Relaxed structures from a DFT study of these cases:
- an O vacancy with added H and F near the interface of amorphous HfO2 on amorphous In2O3
- an O vacancy near the interface of amorphous HfO2 on amorphous In2O3

They can include metastable forms and reference structures, such as a clean host or a free molecule. Learned potentials proposed many of the starting structures, and made any amorphous part.

A periodic cell (FHHf40In52O157, charge +2), relaxed in HSE06:
251
Lattice="11 0 0 0 11 0 0 0 26.2338" pbc="T T T"
O 10.88 9.504 0.041
O 9.521 7.17 0.306
Hf 7.718 8.136 0.266
O 5.804 9.465 0.3
O 0.002 4.547 0.428
Hf 5.569 5.52 0.366
O 3.869 6.47 0.533
O 1.06 0.852 0.587
In 1.789 5.686 0.623
In 9.836 0.242 0.65
O 7.746 0.864 0.752
O 2.725 3.682 1.003
O 2.755 9.71 1.126
In 5.742 0.352 1.414
In 0.777 2.9 1.435
In 4.249 8.316 1.397
O 3.797 1.29 1.614
O 6.524 7.134 1.651
O 8.656 9.335 1.712
O 9.925 1.965 1.927
In 10.727 8.329 1.93
In 7.963 2.843 2.054
O 5.583 4.621 2.131
O 1.499 7.23 2.101
In 2.13 0.164 2.478
O 6.131 2.028 2.649
In 4.22 3.076 2.712
O 1.018 4.74 2.918
O 8.285 4.671 3.102
O 0.229 10.161 3.088
O 1.372 1.951 3.311
O 5.659 10.206 3.253
O 4.211 7.57 3.368
In 7.492 9.203 3.378
In 6.562 5.921 3.457
In 10.182 5.332 3.641
In 2.372 6.447 3.803
O 10.06 7.432 3.769
In 10.313 1.446 3.958
O 8.281 1.981 4.105
O 3.507 4.511 4.178
O 7.207 7.565 4.498
O 2.681 10.555 4.523
In 6.357 0.954 4.57
O 4.362 2.009 4.653
In 1.61 3.596 4.67
O 10.465 3.426 4.827
In 4.223 9.053 4.851
In 0.801 9.563 5.039
O 7.906 10.435 4.97
O 2.236 8.03 5.313
O 6.406 5.02 5.417
In 8.281 3.601 5.455
O 1.31 5.567 5.583
O 10.744 0.448 5.709
O 9.233 5.473 5.692
In 8.973 7.497 5.666
In 4.809 3.716 5.812
In 3.228 0.863 6.131
O 6.704 2.405 6.203
O 5.106 10.69 6.157
O 1.85 2.527 6.456
O 10.375 8.871 6.48
O 4.646 7.911 6.597
In 9.035 10.545 6.661
In 10.784 4.858 6.972
In 2.621 6.705 7.002
In 6.002 6.331 7.143
O 4.175 5.188 7.24
O 7.589 7.826 7.231
O 4.246 2.326 7.455
O 9.691 3.047 7.475
In 0.365 1.541 7.555
O 1.92 10.862 7.631
In 6.039 1.345 7.835
In 5.759 9.325 7.831
O 7.445 10.754 8.031
O 1.557 4.961 8.151
O 10.138 6.4 8.257
O 10.181 0.037 8.415
In 2.965 3.561 8.501
O 7.287 5.133 8.601
O 1.741 7.638 8.639
In 0.421 9.222 8.583
In 8.36 7.076 9.041
O 4.761 10.936 8.98
O 5.772 7.642 9.074
In 8.713 3.422 9.337
O 1.558 2.105 9.406
In 2.723 0.275 9.584
O 6.665 2.343 9.574
In 0.669 6.002 9.705
O 9.624 8.788 9.713
O 10.401 4.344 10.047
In 8.704 10.748 9.982
In 6.035 4.431 10.127
O 4.05 4.097 10.16
O 1.427 9.912 10.466
O 9.366 1.75 10.648
O 6.825 9.981 10.717
In 5.697 0.73 10.809
In 0.394 2.879 11.086
O 7.928 7.199 11.109
In 5.85 7.99 11.069
O 7.781 4.184 11.309
O 3.716 0.845 11.359
O 1.639 4.728 11.513
O 0.426 7.097 11.453
O 5.671 5.868 11.662
In 9.654 8.214 11.815
In 3.629 5.215 11.938
In 1.906 8.54 11.906
O 3.617 7.448 12.016
O 9.101 10.243 12.112
In 8.318 2.538 12.417
O 6.763 1.147 12.507
O 1.053 1.598 12.746
In 7.631 5.764 12.714
O 10.238 3.633 12.865
In 3.17 1.915 13.005
In 0.187 5.484 12.97
O 5.914 8.741 13.015
O 4.451 3.468 13.092
In 10.616 0.003 13.283
O 0.257 9.021 13.305
In 7.285 10.289 13.307
O 9.422 6.747 13.374
F 3.208 9.204 13.808
O 9.303 1.55 14.026
O 3.864 5.731 14.095
O 7.24 3.62 14.191
Hf 4.668 7.618 14.182
O 1.49 4.035 14.26
O 6.391 6.215 14.378
Hf 0.134 2.668 14.616
O 3.733 0.865 14.708
Hf 5.302 4.245 14.785
O 0.694 6.462 14.778
O 8.687 9.271 14.758
O 0.527 0.566 15.134
O 6.975 0.41 15.198
Hf 10.415 8.041 15.182
In 2.285 10.503 15.268
Hf 2.343 5.481 15.537
Hf 8.003 2.29 15.605
O 9.705 3.674 15.676
O 5.725 8.347 15.684
O 1.215 8.84 15.77
O 3.56 3.812 15.944
O 3.288 7.24 16.076
O 5.928 2.66 16.247
O 9.084 6.566 16.187
Hf 5.049 0.783 16.323
H 4.647 9.181 16.271
Hf 7.024 6.947 16.372
O 9.229 0.93 16.636
O 0.937 2.475 16.612
O 5.714 5.364 16.604
O 3.93 9.84 16.575
Hf 8.188 10.184 16.567
O 10.006 9.23 16.975
Hf 9.352 4.83 17.284
O 1.77 5.087 17.41
Hf 2.322 8.423 17.418
Hf 0.135 0.861 17.482
O 8.028 3.313 17.468
O 7.469 8.5 17.553
O 6.374 10.917 17.56
O 3.683 1.264 17.678
Hf 2.591 3.15 17.696
O 1.56 10.427 17.796
Hf 6.252 4.091 18.01
O 0.683 7.445 18.115
O 7.583 5.732 18.21
O 4.418 3.549 18.564
O 10.589 4.508 18.766
O 8.571 10.285 18.855
O 1.493 1.681 18.983
Hf 10.121 8.647 18.978
O 10.075 1.601 19.077
Hf 6.595 9.692 19.133
O 3.092 9.056 19.256
Hf 2.94 0.15 19.401
Hf 1.212 5.827 19.386
O 5.807 7.89 19.426
O 3.126 6.374 19.514
O 2.139 3.914 19.659
O 8.954 7.352 19.863
O 4.97 10.7 19.924
O 6.164 4.5 20.091
Hf 0.228 2.971 20.163
Hf 7.122 6.448 20.26
O 10.614 10.015 20.323
Hf 8.952 0.606 20.463
Hf 4.013 7.71 20.546
O 7.229 1.809 20.621
Hf 4.132 3.667 20.55
O 0.41 7.513 20.588
O 3.707 1.706 20.771
O 7.217 10.251 21.058
O 0.291 4.948 21.171
O 8.458 5.169 21.263
O 1.992 10.76 21.25
O 9.599 2.498 21.372
O 5.467 6.684 21.53
Hf 5.651 0.779 21.552
Hf 7.472 3.518 21.848
Hf 0.889 9.127 21.807
Hf 9.889 6.571 21.883
O 1.113 2.495 21.991
O 3.226 4.735 21.968
O 5.401 2.864 22.145
O 7.813 7.579 22.05
O 2.754 8.073 22.071
O 9.319 0.14 22.399
O 10.017 8.548 22.67
Hf 2.502 1.098 22.837
O 4.28 10.964 22.757
Hf 8.046 9.576 22.925
Hf 1.338 4.469 23.01
O 0.69 6.496 23.147
O 6.465 4.819 23.177
Hf 10.245 1.796 23.31
Hf 6.454 6.835 23.418
O 6.798 0.33 23.528
O 8.221 2.791 23.53
Hf 4.445 4.421 23.635
O 6.147 8.865 23.632
O 0.838 0.602 23.813
O 3.03 2.844 23.82
O 9.288 6.266 23.933
O 1.149 9.042 23.882
O 10.783 3.667 23.998
O 4.548 6.459 23.988
Hf 2.605 7.318 24.056
O 2.51 5.232 24.486
Hf 5.026 10.32 24.565
Hf 10.466 7.887 24.734
O 8.565 9 24.826
O 3.156 0.474 24.886
O 3.506 8.947 24.942
O 9.385 1.126 25.037
Hf 7.458 1.775 25.124
In 9.441 4.72 25.341
O 6.885 6.57 25.428
O 5.012 3.909 25.518
O 5.511 1.132 25.608
O 1.243 7.299 25.618
Hf 1.776 10.159 25.579
In 3.589 2.271 25.898
O 7.897 3.577 26.21

A periodic cell (FHHf40In52O157), relaxed in HSE06:
251
Lattice="11 0 0 0 11 0 0 0 26.2338" pbc="T T T"
O 10.888 9.493 0.031
Hf 7.727 8.116 0.248
Hf 5.546 5.524 0.349
O 9.528 7.174 0.314
O 5.798 9.464 0.295
O 0.001 4.534 0.394
O 3.852 6.472 0.54
In 9.845 0.231 0.642
O 1.053 0.853 0.576
In 1.781 5.683 0.608
O 7.747 0.838 0.742
O 2.717 3.676 1
O 2.752 9.708 1.109
In 5.736 0.356 1.4
In 0.764 2.9 1.423
In 4.249 8.318 1.399
O 3.788 1.29 1.61
O 6.488 7.147 1.634
O 8.642 9.326 1.71
O 9.903 1.965 1.916
In 10.712 8.33 1.924
In 7.947 2.863 2.039
O 5.567 4.63 2.122
O 1.486 7.237 2.085
In 2.108 0.168 2.453
O 6.119 2.038 2.625
In 4.198 3.091 2.699
O 0.995 4.758 2.898
O 8.294 4.735 2.967
O 0.209 10.171 3.077
O 1.355 1.965 3.298
O 5.64 10.232 3.252
In 6.582 5.915 3.437
O 4.182 7.609 3.382
In 7.465 9.225 3.369
In 10.153 5.342 3.631
In 2.344 6.477 3.799
O 10.053 7.446 3.772
In 10.281 1.473 3.942
O 8.244 2.043 4.115
O 3.48 4.535 4.169
O 7.192 7.574 4.469
O 2.656 10.593 4.511
In 6.334 0.99 4.572
O 4.359 2.043 4.649
In 1.569 3.633 4.657
O 10.431 3.443 4.788
In 4.192 9.089 4.868
In 0.774 9.614 5.045
O 7.87 10.469 4.965
O 2.211 8.071 5.301
O 6.412 5.021 5.412
In 8.302 3.578 5.566
O 1.265 5.607 5.572
O 10.684 0.484 5.696
O 9.214 5.491 5.676
In 8.952 7.52 5.659
In 4.784 3.755 5.81
In 3.192 0.912 6.124
O 6.682 2.396 6.24
O 5.063 10.716 6.168
O 1.81 2.57 6.421
O 10.333 8.919 6.467
O 4.609 7.949 6.642
In 8.967 10.572 6.676
In 10.745 4.968 7.021
In 2.594 6.752 6.994
In 5.998 6.364 7.139
O 4.157 5.244 7.208
O 7.562 7.868 7.18
O 9.621 3.139 7.447
In 0.325 1.597 7.529
O 4.196 2.387 7.46
O 1.884 10.944 7.587
In 5.975 1.39 7.888
In 5.695 9.364 7.876
O 1.538 5.038 8.149
O 7.384 10.783 8.092
O 10.031 6.467 8.314
O 10.105 0.119 8.39
In 2.949 3.64 8.543
O 7.238 5.179 8.624
O 1.638 7.705 8.551
In 0.327 9.283 8.571
O 4.707 10.973 9.014
In 8.223 7.193 9.103
O 5.935 7.714 9.134
O 1.493 2.195 9.353
In 8.669 3.527 9.353
In 2.655 0.367 9.572
O 6.587 2.414 9.607
In 0.655 6.095 9.711
O 9.518 8.873 9.702
O 10.414 4.392 10.001
In 8.619 10.821 10.01
O 4.013 4.293 10.153
In 6.004 4.51 10.203
O 1.318 10.006 10.35
O 9.29 1.834 10.615
In 5.599 0.857 10.878
O 6.672 10.045 10.902
In 0.349 2.932 11.079
O 7.859 7.324 11.216
In 5.647 8.049 11.188
O 3.622 1.19 11.263
O 7.785 4.286 11.322
O 3.536 7.519 11.301
O 0.423 7.198 11.434
O 1.638 4.8 11.539
O 5.683 5.94 11.751
In 9.627 8.261 11.833
In 1.933 8.673 11.831
In 3.618 5.444 11.967
O 9.051 10.309 12.076
In 8.3 2.625 12.436
O 6.74 1.246 12.524
O 0.961 1.666 12.695
In 7.604 5.861 12.791
H 2.278 10.391 12.799
O 10.228 3.696 12.871
In 3.064 2.178 13.01
In 0.196 5.532 12.959
O 4.449 3.659 13.076
O 5.691 8.82 13.227
In 7.198 10.301 13.223
In 10.558 0.007 13.295
O 0.113 8.996 13.303
O 9.448 6.744 13.396
F 3.011 8.322 13.788
O 9.281 1.566 13.993
O 7.247 3.644 14.201
O 1.584 3.966 14.242
O 3.976 5.928 14.194
O 3.709 1.012 14.581
Hf 0.149 2.65 14.589
O 6.499 6.254 14.567
In 2.335 10.361 14.645
O 8.711 9.249 14.694
Hf 5.341 4.302 14.799
O 0.752 6.443 14.766
Hf 4.775 7.85 14.798
O 6.922 0.34 15.149
O 0.571 0.553 15.082
Hf 10.455 8.057 15.121
Hf 2.404 5.491 15.53
Hf 7.961 2.208 15.589
O 9.705 3.601 15.657
O 1.23 8.893 15.673
O 3.603 3.842 15.943
O 3.921 9.705 15.913
O 6.271 8.438 15.977
Hf 4.952 0.574 16.166
O 5.926 2.577 16.226
O 9.233 6.467 16.258
O 3.386 7.142 16.348
Hf 7.235 6.816 16.532
Hf 8.103 10.051 16.493
O 9.162 0.819 16.561
O 0.921 2.433 16.595
O 5.784 5.314 16.697
O 10.069 9.342 16.896
Hf 9.427 4.684 17.298
Hf 2.297 8.533 17.324
Hf 0.12 0.743 17.361
O 1.757 5.025 17.383
O 8.061 3.192 17.468
O 6.273 10.696 17.489
O 3.689 1.11 17.609
Hf 2.599 3.091 17.648
O 7.915 8.334 17.817
O 1.518 10.388 17.906
Hf 6.27 3.944 18
O 0.708 7.475 18.097
O 7.692 5.571 18.276
O 4.436 3.389 18.557
O 10.643 4.422 18.792
Hf 9.963 8.592 18.831
O 8.512 10.366 18.816
O 1.547 1.658 18.94
O 10.135 1.516 19.029
O 3.23 9.024 19.132
Hf 6.607 9.65 19.13
Hf 2.953 0.125 19.366
Hf 1.246 5.809 19.355
O 5.876 7.808 19.37
O 2.169 3.873 19.633
O 3.17 6.261 19.593
O 9.073 7.178 19.931
O 4.994 10.666 19.943
Hf 0.282 2.896 20.123
O 6.154 4.438 20.087
Hf 7.168 6.375 20.245
O 10.513 9.877 20.273
Hf 8.99 0.56 20.429
Hf 4.126 3.628 20.527
Hf 4.048 7.678 20.497
O 7.242 1.763 20.618
O 0.508 7.414 20.615
O 3.706 1.663 20.789
O 7.229 10.203 21.063
O 0.321 4.885 21.171
O 1.96 10.71 21.211
O 9.641 2.426 21.337
O 8.458 5.097 21.304
Hf 5.667 0.735 21.55
O 5.492 6.656 21.51
Hf 0.867 9.065 21.743
Hf 7.459 3.462 21.845
Hf 9.933 6.499 21.843
O 1.137 2.439 21.986
O 3.234 4.676 21.979
O 7.822 7.542 22.033
O 2.799 8.053 22.038
O 5.403 2.816 22.154
O 9.352 0.08 22.388
O 10.029 8.48 22.654
O 4.287 10.912 22.749
Hf 2.517 1.046 22.811
Hf 8.069 9.523 22.896
Hf 1.355 4.419 22.998
O 6.467 4.772 23.19
O 0.709 6.441 23.158
Hf 10.268 1.74 23.28
Hf 6.465 6.796 23.393
O 6.808 0.289 23.524
O 8.245 2.742 23.512
Hf 4.452 4.377 23.631
O 6.167 8.823 23.643
O 0.861 0.559 23.819
O 3.033 2.794 23.823
O 1.155 9 23.84
O 9.297 6.227 23.936
O 10.798 3.607 23.984
O 4.559 6.421 23.983
Hf 2.614 7.284 24.013
O 2.52 5.199 24.484
Hf 5.036 10.284 24.558
Hf 10.475 7.843 24.71
O 8.583 8.97 24.812
O 3.169 0.434 24.884
O 3.508 8.912 24.922
O 9.398 1.083 25.02
Hf 7.471 1.724 25.104
In 9.442 4.653 25.294
O 6.889 6.548 25.422
O 4.995 3.894 25.533
Hf 1.776 10.117 25.538
O 5.514 1.115 25.592
O 1.26 7.295 25.601
In 3.574 2.246 25.889
O 7.901 3.531 26.177

A periodic cell (FHHf40In52O157), relaxed in HSE06:
251
Lattice="11 0 0 0 11 0 0 0 26.2338" pbc="T T T"
O 10.888 9.493 0.032
Hf 7.724 8.119 0.245
Hf 5.531 5.535 0.339
O 9.522 7.176 0.31
O 5.796 9.468 0.283
O 10.993 4.536 0.398
O 3.836 6.481 0.538
In 9.839 0.231 0.625
O 1.057 0.853 0.564
In 1.765 5.693 0.641
O 7.745 0.836 0.726
O 2.715 3.681 0.993
O 2.754 9.713 1.102
In 5.737 0.362 1.388
In 0.766 2.896 1.408
In 4.252 8.325 1.399
O 3.79 1.295 1.598
O 6.481 7.158 1.629
O 8.647 9.335 1.701
O 9.907 1.962 1.893
In 10.711 8.35 1.931
In 7.955 2.866 2.029
O 5.561 4.643 2.111
O 1.486 7.266 2.097
In 2.115 0.172 2.446
O 6.121 2.049 2.604
In 4.196 3.1 2.687
O 1.008 4.783 2.884
O 8.289 4.733 2.977
O 0.212 10.189 3.095
O 5.655 10.235 3.234
O 1.364 1.973 3.283
In 6.577 5.924 3.429
O 4.189 7.612 3.378
In 7.48 9.228 3.366
In 10.158 5.346 3.619
In 2.348 6.491 3.806
O 10.031 7.446 3.754
In 10.291 1.452 3.918
O 8.256 2.026 4.086
O 3.479 4.548 4.163
In 6.346 0.992 4.545
O 7.188 7.58 4.468
O 2.681 10.595 4.489
O 4.367 2.058 4.625
In 1.565 3.644 4.649
O 10.429 3.439 4.739
In 4.214 9.094 4.862
O 7.89 10.466 4.961
In 0.807 9.639 5.071
O 2.228 8.078 5.311
O 6.419 5.034 5.4
In 8.328 3.577 5.533
O 1.26 5.612 5.572
In 8.956 7.522 5.646
O 10.691 0.49 5.69
O 9.235 5.494 5.681
In 4.791 3.77 5.791
In 3.212 0.927 6.093
O 5.101 10.738 6.13
O 6.698 2.412 6.196
O 1.819 2.577 6.406
O 10.348 8.909 6.464
O 4.64 7.961 6.629
In 8.987 10.569 6.673
In 10.75 4.979 7.048
In 2.603 6.743 6.995
In 6.016 6.365 7.126
O 4.171 5.252 7.203
O 7.584 7.874 7.183
O 4.216 2.395 7.432
O 9.634 3.133 7.421
In 0.342 1.588 7.519
O 1.907 10.936 7.519
In 5.997 1.379 7.819
In 5.739 9.354 7.855
O 1.556 5.029 8.149
O 7.411 10.784 8.09
O 10.135 0.098 8.385
O 10.05 6.47 8.356
In 2.958 3.621 8.532
O 7.252 5.181 8.611
O 1.65 7.68 8.554
In 0.307 9.228 8.569
O 4.729 10.96 8.937
In 8.226 7.183 9.115
O 5.945 7.697 9.122
O 1.517 2.165 9.331
In 8.682 3.508 9.334
In 2.671 0.324 9.506
O 6.602 2.424 9.539
In 0.688 6.063 9.745
O 9.511 8.869 9.723
O 10.451 4.333 9.965
In 8.657 10.816 10.024
O 4.017 4.26 10.158
In 6.007 4.512 10.177
O 1.345 9.973 10.293
O 9.278 1.816 10.601
In 5.633 0.864 10.766
O 6.641 10.031 10.883
In 0.388 2.904 11.087
O 3.666 1.131 11.18
O 7.85 7.311 11.228
In 5.623 8.027 11.169
O 7.784 4.281 11.3
O 3.519 7.511 11.3
O 0.407 7.201 11.445
O 1.634 4.835 11.529
O 5.677 5.926 11.743
In 1.913 8.683 11.823
In 9.614 8.248 11.856
In 3.613 5.44 11.966
O 8.973 10.28 12.117
In 8.302 2.618 12.408
O 6.688 1.289 12.472
O 1.117 1.811 12.728
O 10.213 3.685 12.847
In 7.596 5.84 12.792
H 2.303 10.373 12.751
In 3.172 2.104 12.923
In 0.202 5.523 12.991
O 4.44 3.668 13.08
In 7.058 10.334 13.148
O 5.643 8.806 13.208
O 0.1 8.944 13.345
O 9.438 6.716 13.422
In 10.162 10.756 13.75
F 2.992 8.299 13.801
O 9.253 1.597 13.995
O 7.239 3.637 14.199
O 3.981 5.933 14.208
O 1.492 4.096 14.295
Hf 0.186 2.638 14.52
O 3.731 0.973 14.552
O 6.493 6.239 14.577
In 2.309 10.355 14.589
O 8.773 9.327 14.686
Hf 5.336 4.3 14.801
O 0.764 6.475 14.807
Hf 4.763 7.855 14.808
O 6.908 0.325 15.126
O 0.557 0.542 15.084
Hf 10.479 7.989 15.175
Hf 2.412 5.498 15.549
Hf 7.955 2.212 15.59
O 9.709 3.568 15.658
O 1.222 8.925 15.688
O 3.591 3.831 15.934
O 6.332 8.456 15.919
O 3.909 9.698 15.903
Hf 4.939 0.565 16.16
O 5.919 2.569 16.228
O 9.208 6.447 16.262
O 3.406 7.158 16.371
O 9.163 0.782 16.532
Hf 7.219 6.8 16.546
Hf 8.068 10.03 16.517
O 0.952 2.425 16.563
O 5.769 5.304 16.71
O 10.032 9.277 16.905
Hf 9.424 4.655 17.286
Hf 2.304 8.554 17.321
Hf 0.13 0.77 17.363
O 1.772 5.026 17.4
O 8.056 3.171 17.476
O 6.256 10.684 17.489
O 3.673 1.098 17.603
Hf 2.598 3.091 17.644
O 7.875 8.316 17.838
O 1.488 10.39 17.931
Hf 6.266 3.93 18.008
O 0.714 7.473 18.083
O 7.686 5.552 18.281
O 4.434 3.371 18.559
O 10.646 4.418 18.779
Hf 9.973 8.583 18.849
O 8.499 10.363 18.803
O 1.535 1.667 18.933
O 10.121 1.528 19.015
O 3.224 9.031 19.137
Hf 6.592 9.647 19.143
Hf 1.245 5.811 19.349
Hf 2.944 0.129 19.373
O 5.857 7.809 19.378
O 2.166 3.873 19.638
O 3.166 6.26 19.601
O 9.066 7.17 19.93
O 4.986 10.674 19.945
Hf 0.275 2.903 20.122
O 6.142 4.439 20.09
Hf 7.158 6.373 20.242
O 10.498 9.887 20.279
Hf 8.983 0.561 20.42
Hf 4.116 3.628 20.527
Hf 4.037 7.678 20.506
O 7.234 1.765 20.611
O 0.493 7.431 20.598
O 3.69 1.664 20.795
O 7.225 10.205 21.06
O 0.312 4.892 21.162
O 1.948 10.712 21.211
O 9.634 2.426 21.328
O 8.449 5.099 21.303
O 5.484 6.656 21.515
Hf 5.663 0.738 21.554
Hf 0.86 9.069 21.749
Hf 7.45 3.463 21.841
Hf 9.924 6.502 21.841
O 1.129 2.443 21.984
O 3.229 4.68 21.976
O 7.816 7.544 22.028
O 2.786 8.053 22.043
O 5.396 2.814 22.154
O 9.342 0.086 22.381
O 10.023 8.483 22.653
O 4.279 10.907 22.743
Hf 2.514 1.049 22.808
Hf 8.066 9.525 22.894
Hf 1.349 4.424 22.994
O 6.461 4.772 23.187
O 0.701 6.445 23.15
Hf 10.264 1.743 23.271
Hf 6.464 6.796 23.393
O 6.801 0.292 23.513
O 8.242 2.744 23.503
Hf 4.444 4.382 23.629
O 6.165 8.824 23.638
O 0.855 0.558 23.81
O 3.028 2.796 23.819
O 1.147 8.998 23.847
O 9.288 6.23 23.931
O 10.793 3.611 23.981
O 4.56 6.423 23.994
Hf 2.608 7.282 24.021
O 2.518 5.199 24.472
Hf 5.032 10.284 24.554
Hf 10.469 7.843 24.712
O 8.58 8.976 24.81
O 3.167 0.438 24.875
O 3.502 8.914 24.919
O 9.393 1.084 25.008
Hf 7.467 1.729 25.097
In 9.44 4.658 25.291
O 6.888 6.55 25.421
O 4.992 3.897 25.529
Hf 1.775 10.125 25.536
O 5.51 1.119 25.58
O 1.249 7.282 25.602
In 3.573 2.249 25.883
O 7.904 3.529 26.17
